Relaxed structures: AuSn4 with Fe on 1 of 4 Au sites

The cell and atoms relaxed within their starting symmetry. The learned potential PET-MAD chose the sites of any additives.

The crystal (Au3FeSn16), relaxed in r2SCAN:
{"group": "C2", "cell": {"a": 13.033, "b": 12.957, "c": 6.657, "beta": 119.21}, "sites": [["Au", "2a", 0, 0.5023, 0], ["Au", "4c", 0.2499, 0.754, 0.9983], ["Fe", "2a", 0, 0.0046, 0], ["Sn", "4c", 0.0109, 0.1629, 0.7445], ["Sn", "4c", 0.0183, 0.6723, 0.7414], ["Sn", "4c", 0.0957, 0.9297, 0.7544], ["Sn", "4c", 0.1035, 0.4206, 0.742], ["Sn", "4c", 0.1347, 0.8451, 0.2423], ["Sn", "4c", 0.1541, 0.3359, 0.2751], ["Sn", "4c", 0.2173, 0.0792, 0.2381], ["Sn", "4c", 0.2341, 0.587, 0.2638]]}
